Relaxed structures from a DFT study of these cases:
- bulk polar (Pca21) Hf0.5Zr0.5O2; ordered alloy, stress-free
- bulk fcc Cu; stress-free
- a shorted capacitor of polar (Pca21) Hf0.5Zr0.5O2 (001) between Cu(110) electrodes; 8 cation planes thick, ordered alloy, fcc Cu strained to fit the film, abrupt single-domain model

They can include metastable forms, forms that only their symmetry keeps from distorting, and reference structures, such as a clean host or a free molecule. Many lattices were held, and may come from another functional. Learned potentials proposed many of the starting structures, and made any amorphous part.

A periodic stack of film and electrode (42 Cu, 16 Hf, 64 O and 16 Zr atoms), relaxed in r2SCAN+rVV10 with its third lattice vector free:
138
Lattice="0.0015 5.0351 0 -10.4907 0 0 -5.0176 1.2697 30.1284" pbc="T T T"
Hf -0.152 4.907 0.024
O -7.134 1.009 0.577
O -1.898 0.954 0.574
O -9.769 1.655 0.614
O -4.529 1.655 0.591
O -6.46 3.638 1.228
O -9.1 4.048 1.242
O -3.855 4.047 1.246
O -1.214 3.62 1.277
Hf -10.281 2.648 2.502
Hf -5.043 2.652 2.47
Zr -2.429 5.039 2.504
Zr -7.659 5.054 2.483
O -3.28 1.719 3.141
O -5.89 0.957 3.163
O -0.65 0.954 3.167
O -8.521 1.715 3.154
O -6.592 3.64 3.736
O -3.993 4.047 3.747
O -9.234 4.053 3.746
O -1.345 3.638 3.76
Zr -8.002 2.68 5.03
Zr -2.761 2.674 5.033
Hf -10.626 4.997 5.025
Hf -5.383 4.996 5.019
O -7.155 0.936 5.662
O -1.91 0.935 5.664
O -9.786 1.691 5.686
O -4.539 1.683 5.691
O -6.439 3.632 6.276
O -1.196 3.634 6.286
O -3.84 4.047 6.279
O -9.085 4.05 6.279
Hf -10.289 2.679 7.546
Hf -5.04 2.677 7.548
Zr -7.663 5.022 7.554
Zr -2.422 5.02 7.558
O -11.131 0.958 8.213
O -5.885 0.959 8.212
O -8.513 1.724 8.179
O -3.268 1.722 8.189
O -11.832 3.635 8.812
O -6.583 3.637 8.802
O -9.231 4.055 8.808
O -3.986 4.056 8.81
Zr -8.005 2.669 10.069
Zr -2.767 2.669 10.09
Hf -10.639 5.004 10.072
Hf -5.384 5.003 10.076
O -7.186 0.907 10.673
O -1.924 0.919 10.695
O -9.792 1.697 10.721
O -4.56 1.711 10.713
O -11.696 3.627 11.346
O -6.449 3.616 11.336
O -9.099 4.044 11.336
O -3.849 4.064 11.342
Hf -10.286 2.67 12.584
Hf -5.019 2.678 12.597
Zr -7.676 5.026 12.568
Zr -2.404 5.025 12.618
O -5.86 0.9 13.125
O -3.208 1.78 13.132
O -11.062 0.893 13.17
O -8.483 1.758 13.195
O -11.788 3.588 13.898
O -6.582 3.631 13.867
O -9.21 4.071 13.882
O -3.948 4.085 13.867
Hf -5.431 5.025 15.022
Zr -8.054 2.702 15.108
Zr -2.769 2.677 15.131
Hf -10.631 5.017 15.088
O -12.496 0.813 15.427
O -4.716 1.862 15.374
O -7.251 0.889 15.572
O -9.893 1.81 15.629
O -6.548 3.617 16.435
O -3.98 4.206 16.391
O -11.737 3.689 16.475
O -9.151 4.145 16.485
O -3.118 2.015 17.383
Hf -5.024 2.596 17.352
Zr -12.969 5.173 17.459
Hf -10.281 2.669 17.577
Zr -7.604 5.123 17.556
O -5.711 0.805 17.849
O -11.158 0.934 17.911
O -8.433 1.871 17.919
Cu -11.843 1.333 19.795
Cu -5.14 1.25 19.792
Cu -5.095 3.784 19.836
Cu -8.577 1.366 19.876
Cu -11.896 3.826 19.858
Cu -8.582 3.879 19.897
Cu -13.767 2.567 20.89
Cu -13.736 5.094 20.859
Cu -10.257 2.615 21.12
Cu -6.788 2.595 21.064
Cu -6.826 5.087 21.065
Cu -10.238 5.116 21.159
Cu -12.083 1.341 22.296
Cu -5 1.325 22.266
Cu -4.994 3.878 22.316
Cu -8.483 1.354 22.388
Cu -8.49 3.847 22.434
Cu -12.084 3.86 22.35
Cu -13.824 2.62 23.579
Cu -10.287 2.605 23.608
Cu -6.698 2.619 23.625
Cu -13.807 5.129 23.605
Cu -10.28 5.133 23.604
Cu -6.716 5.13 23.65
Cu -12.085 1.384 24.858
Cu -8.457 1.382 24.917
Cu -5.014 1.377 24.924
Cu -12.05 3.879 24.87
Cu -8.467 3.88 24.923
Cu -5.031 3.885 24.995
Cu -10.289 5.196 26.017
Cu -10.285 2.626 26.095
Cu -13.746 5.134 26.137
Cu -13.756 2.681 26.229
Cu -6.759 5.157 26.242
Cu -6.752 2.648 26.3
Cu -12.024 1.431 27.415
Cu -4.913 1.376 27.406
Cu -11.89 3.886 27.371
Cu -8.691 3.933 27.372
Cu -8.576 1.464 27.454
Cu -5.043 3.845 27.682
O -14.407 5.223 28.823
O -6.425 4.941 28.851
O -11.754 5.159 28.854
O -9.076 5.211 28.854
Zr -13.052 4.048 30.078
Zr -7.738 4.031 30.104
Hf -10.389 6.188 30.119
